Relaxed structures: CoAl(110) on TiN(110) (rock salt structure)

The metal film is strained to fit the substrate, and the learned potential PET-MAD placed it. DFT then relaxed the substrate's upper half and the film's two nearest planes, with the rest of the film rigid.

The substrate's slab alone (42 N and 42 Ti atoms), relaxed in r2SCAN+rVV10:
84
Lattice="2.9876 8.4503 0 -8.9629 4.2251 0 0 0 26.6087" pbc="T T F"
N -7.469 4.226 5.5
N -4.482 4.226 5.5
N -1.494 4.226 5.5
N 1.494 4.226 5.5
N -4.482 8.451 5.5
N -1.494 8.451 5.5
N 1.494 8.451 5.5
Ti -4.482 2.112 5.639
Ti -1.494 2.112 5.639
Ti -7.469 6.337 5.639
Ti -4.482 6.337 5.639
Ti -1.494 6.337 5.639
Ti 1.494 6.337 5.639
Ti -4.482 10.562 5.639
Ti -0.001 0 6.86
N -2.988 2.112 6.949
N 0 2.112 6.949
Ti -5.976 4.225 6.86
Ti -2.988 4.225 6.86
Ti -0.001 4.225 6.86
N -5.975 6.338 6.949
N -2.988 6.338 6.949
N 0 6.338 6.949
Ti -5.976 8.45 6.86
Ti -2.989 8.45 6.86
Ti -0.001 8.45 6.86
N -5.975 10.563 6.949
N -2.988 10.563 6.949
Ti -4.481 2.113 8.447
Ti -1.494 2.113 8.447
N -7.469 4.225 8.447
N -4.481 4.225 8.447
N -1.494 4.225 8.447
N 1.494 4.225 8.447
Ti -7.469 6.338 8.447
Ti -4.481 6.338 8.447
Ti -1.494 6.338 8.447
Ti 1.494 6.338 8.447
N -4.481 8.45 8.447
N -1.494 8.45 8.447
N 1.494 8.45 8.447
Ti -4.481 10.563 8.447
N -2.988 2.112 9.946
N 0 2.112 9.946
N -5.975 6.338 9.946
N -2.988 6.338 9.946
N 0 6.338 9.946
N -5.975 10.563 9.946
N -2.988 10.563 9.946
Ti 0 0 9.975
Ti -5.975 4.225 9.975
Ti -2.987 4.225 9.975
Ti 0 4.225 9.975
Ti -5.975 8.45 9.975
Ti -2.987 8.45 9.975
Ti 0 8.45 9.975
Ti -4.482 2.112 11.544
Ti -1.494 2.112 11.544
N -7.47 4.224 11.46
N -4.482 4.224 11.46
N -1.494 4.225 11.46
N 1.493 4.225 11.46
Ti -7.469 6.337 11.544
Ti -4.482 6.337 11.544
Ti -1.494 6.337 11.544
Ti 1.493 6.337 11.544
N -4.482 8.45 11.46
N -1.494 8.45 11.46
N 1.493 8.45 11.46
Ti -4.482 10.562 11.544
Ti -5.976 4.224 12.769
Ti -2.988 4.224 12.769
Ti 0 4.224 12.769
Ti -5.976 8.45 12.769
Ti -2.988 8.45 12.769
Ti 0 8.45 12.769
Ti 2.987 8.449 12.769
N -2.988 2.112 12.903
N 0 2.112 12.903
N -5.975 6.337 12.903
N -2.988 6.337 12.903
N 0 6.337 12.903
N -5.975 10.563 12.903
N -2.988 10.562 12.903

The strained film alone (32 Al and 32 Co atoms), relaxed in r2SCAN+rVV10:
64
Lattice="2.9876 8.4503 0 -8.9629 4.2251 0 0 0 26.6087" pbc="T T F"
Al -2.735 1.916 15.022
Al -7.217 4.028 15.022
Al -3.109 4.557 15.022
Al 0.999 5.085 15.022
Al -7.59 6.669 15.022
Al -3.482 7.197 15.022
Al 0.626 7.725 15.022
Al -3.855 9.838 15.022
Co -0.494 0.859 15.209
Co -4.976 2.972 15.209
Co -0.868 3.5 15.209
Co -5.349 5.613 15.209
Co -1.241 6.141 15.209
Co -5.723 8.254 15.209
Co -1.615 8.782 15.209
Co -6.096 10.894 15.209
Al -0.682 2.18 17.139
Co -2.922 3.236 17.147
Co 1.186 3.764 17.147
Al -5.163 4.292 17.139
Al -1.055 4.82 17.139
Co -7.404 5.348 17.147
Co -3.296 5.877 17.147
Co 0.812 6.405 17.147
Al -5.537 6.933 17.139
Al -1.429 7.461 17.139
Al 2.679 7.989 17.139
Co -3.669 8.517 17.147
Co 0.439 9.045 17.147
Al -5.91 9.574 17.139
Al -1.802 10.102 17.139
Co -4.043 11.158 17.147
Co -0.495 0.859 19.153
Al -2.736 1.915 19.153
Co -4.977 2.972 19.153
Co -0.869 3.5 19.153
Al -7.218 4.028 19.153
Al -3.11 4.556 19.153
Al 0.998 5.084 19.153
Co -5.35 5.612 19.153
Co -1.242 6.14 19.153
Al -7.591 6.669 19.153
Al -3.483 7.197 19.153
Al 0.625 7.725 19.153
Co -5.724 8.253 19.153
Co -1.616 8.781 19.153
Al -3.856 9.838 19.153
Co -6.097 10.894 19.153
Al -0.682 2.179 21.146
Co -2.923 3.236 21.146
Co 1.185 3.764 21.146
Al -5.164 4.292 21.146
Al -1.056 4.82 21.146
Co -7.404 5.348 21.146
Co -3.296 5.876 21.146
Co 0.812 6.405 21.146
Al -5.537 6.933 21.146
Al -1.429 7.461 21.146
Al 2.679 7.989 21.146
Co -3.67 8.517 21.146
Co 0.438 9.045 21.146
Al -5.91 9.573 21.146
Al -1.802 10.101 21.146
Co -4.043 11.158 21.146
